Computed properties of BaMgAsH (P3m1)

This crystal was derived from BaMgSbH (P3m1; itself a constructed crystal) by replacing Sb by As.

We optimised the atoms and lattice with plane-wave r2SCAN in VASP, keeping the symmetry. We then ran the hybrid HSE06 (VASP) on the result.

Computing times, on virtual CPUs of a shared Intel Xeon server
Method | k-points | One run
r2SCAN (VASP) | 8×8×6 | not given
GLLB-SC (GPAW) | 8×8×6 | 45 s on 2 CPUs
mBEEF (VASP) | 8×8×6 | not given
HSE06 (VASP) | 4×4×4 | not given
DD-RSH-CAM (VASP) | 4×4×4 | not given
One run is the wall time to compute the 4-atom cell from scratch, at fixed geometry with those k-points, plus any analysis of its bands, orbitals and charges, which differs between methods. One run of DD-RSH-CAM (VASP) leaves out the run for its permittivity.

A mobility here is the drift mobility that phonons alone allow, with no impurities, defects or alloy disorder; a Hall mobility can be 0.6 to 2 times that. It is from the Boltzmann equation at the r2SCAN geometry, with bands fitted to a separate HSE06 run and spin–orbit coupling added. The phonons and couplings are PBEsol's, as the program for them takes no meta-GGA. The phonons are adjusted to match the speeds of sound and zone-centre vibrations of r2SCAN (VASP), and PBEsol's permittivity is lowered by a rule tuned to measured ones. In tests with r2SCAN the mobility was 0.7 to 1.2 times the highest measured one for the purest crystals (Si, Ge, GaAs and InP). Across 33 crystals this ratio was typically 1.3, as it was with PBEsol, and between 0.8 and 5 in four cases out of five. A change of under about 10% can be numerical. For electrons, two kinds of valley lie so close in energy that HSE06's usual error could change the mobility greatly.

The crystal is trigonal (P3m1). Its primitive cell in POSCAR format:
BaMgAsH
1.0
4.5009 0 0
-2.2504 3.8979 0
0 0 5.1208
H Mg As Ba
1 1 1 1
Direct
0.3333 0.6667 0.0803
0.3333 0.6667 0.4549
0.6667 0.3333 0.5369
0 0 0.9917

Band gap (eV): r2SCAN gives 2.21, HSE06 gives 2.48
Formation energy (eV/atom): r2SCAN gives −1.001
Volume per atom (Å³): r2SCAN gives 22.46
Electron mobility at 300 K (mean over directions), in cm²/(V s): r2SCAN gives 82.2

In r2SCAN the gap is indirect; the valence edge is mainly As p and H s. GLLB-SC in the program GPAW disagrees on the band gap, giving 3.58 eV. PBEsol in the program Quantum ESPRESSO disagrees on the band gap, giving 1.39 eV.

At 0 K, r2SCAN finds no imaginary vibration at the zone centre.